Relaxed structures: Fm-3m NaBr(110) on Pnma CaZrO3(001)

2 cells of NaBr(110) on 1 of CaZrO3(001), with [001] along [100]; the film is strained by −2.1% and −4.0% in the plane and +2.7% along its normal. The learned potential PET-MAD placed the film on the substrate, for up to three pairs of terminations. DFT then relaxed up to 6 Å on each side of the interface, with the rest of the substrate held and the rest of the film rigid, and the same atoms of each slab alone.

The interface (18 Br, 14 Ca, 18 Na, 42 O and 14 Zr atoms), relaxed in r2SCAN+rVV10:
106
Lattice="5.7655 0 0 0 7.9986 0 0 0 51.2" pbc="T T F"
O 2.029 0.068 6.835
O 2.03 3.935 6.837
O 5.543 6.001 7.026
Ca 3.173 6.002 7.344
Ca 3.115 2.001 7.557
O 5.495 2.001 7.624
Zr 0.277 4.067 7.663
Zr 0.278 7.933 7.662
O 4.092 4.366 8.765
O 4.093 7.634 8.766
O 1.03 4.343 9.468
O 1.03 7.654 9.467
O 2.599 2 9.79
Zr 2.924 0.001 10.397
Zr 2.924 3.998 10.397
Ca 5.446 5.999 10.38
Ca 0.325 2 10.555
O 3.122 5.999 11.01
O 4.588 0.486 11.552
O 4.587 3.514 11.552
O 1.732 0.454 12.117
O 1.732 3.545 12.117
O 0.239 5.999 12.616
Ca 3.185 2 13.138
Zr 0 0 13.213
Zr 0 3.999 13.213
Ca 2.581 5.999 13.288
O 5.527 2 13.81
O 4.034 4.454 14.309
O 4.034 7.544 14.309
O 1.151 4.454 14.903
O 1.151 7.544 14.903
O 2.644 2 15.402
Ca 5.464 5.999 15.924
Zr 2.883 0 15.999
Zr 2.883 3.999 15.999
Ca 0.302 2 16.074
O 3.122 5.999 16.596
O 4.615 0.454 17.095
O 4.615 3.545 17.095
O 1.732 0.454 17.689
O 1.732 3.545 17.689
O 0.239 5.999 18.188
Ca 3.185 2 18.71
Zr 0 0 18.785
Zr 0 3.999 18.785
Ca 2.581 5.999 18.86
O 5.527 2 19.382
O 4.034 4.454 19.881
O 4.034 7.544 19.881
O 1.177 4.474 20.462
O 1.176 7.524 20.462
O 2.648 2 21.002
Ca 5.475 5.999 21.506
Ca 0.328 1.999 21.618
Zr 2.865 4.004 21.584
Zr 2.865 7.993 21.584
O 3.169 5.999 22.194
O 4.742 0.345 22.517
O 4.742 3.654 22.516
O 1.735 0.331 23.275
O 1.736 3.668 23.276
O 0.248 5.999 24.111
Zr 5.542 0.049 24.298
Zr 5.542 3.95 24.297
Ca 2.611 5.998 24.402
Ca 2.564 1.999 24.651
O 0.17 1.999 24.797
O 3.813 4.108 25.231
O 3.813 7.889 25.23
Br 1.076 4.075 27.186
Br 1.075 7.92 27.186
Na 3.963 4.066 27.413
Na 3.962 7.927 27.413
Na 1.032 1.998 29.268
Br 3.918 1.998 29.398
Na 1.055 5.997 29.364
Br 3.937 5.997 29.494
Br 1.042 0.013 31.515
Br 1.042 3.982 31.515
Na 3.925 0.016 31.558
Na 3.925 3.98 31.558
Na 1.042 1.998 33.674
Br 3.925 1.998 33.674
Na 1.042 5.997 33.674
Br 3.925 5.997 33.674
Br 1.042 3.998 35.813
Na 3.925 3.998 35.813
Br 1.042 7.997 35.813
Na 3.925 7.997 35.813
Na 1.042 1.998 37.952
Br 3.925 1.998 37.952
Na 1.042 5.997 37.952
Br 3.925 5.997 37.952
Na 3.922 0 40.053
Br 1.041 3.996 40.108
Na 3.922 3.999 40.053
Br 1.041 7.996 40.108
Br 3.926 1.998 42.182
Br 3.926 5.997 42.182
Na 1.045 2.002 42.311
Na 1.045 6.001 42.311
Na 3.925 3.998 44.19
Na 3.925 7.997 44.19
Br 1.044 3.997 44.431
Br 1.044 7.996 44.431

The strained slab of Fm-3m NaBr(110) alone (18 Br and 18 Na atoms), relaxed in r2SCAN+rVV10:
36
Lattice="5.7655 0 0 0 7.9986 0 0 0 30.24" pbc="T T F"
Br 1.021 3.991 6.501
Br 1.048 7.992 6.502
Na 3.898 4 6.734
Na 3.932 7.992 6.733
Na 1.028 1.991 8.609
Na 1.034 5.992 8.609
Br 3.915 1.996 8.744
Br 3.916 5.999 8.747
Br 1.042 3.995 10.825
Br 1.033 7.995 10.831
Na 3.907 0.003 10.881
Na 3.926 3.994 10.881
Na 1.039 1.996 12.982
Br 3.922 1.996 12.982
Na 1.039 5.996 12.982
Br 3.922 5.996 12.982
Br 1.039 3.996 15.12
Na 3.922 3.996 15.12
Br 1.039 7.995 15.12
Na 3.922 7.995 15.12
Na 1.039 1.996 17.259
Br 3.922 1.996 17.259
Na 1.039 5.996 17.259
Br 3.922 5.996 17.259
Br 1.038 3.995 19.416
Na 3.919 3.998 19.361
Br 1.038 7.994 19.416
Na 3.919 7.997 19.361
Br 3.924 1.997 21.489
Br 3.924 5.996 21.489
Na 1.043 2 21.619
Na 1.043 6 21.619
Na 3.922 3.996 23.497
Na 3.922 7.995 23.497
Br 1.041 3.995 23.739
Br 1.041 7.994 23.739
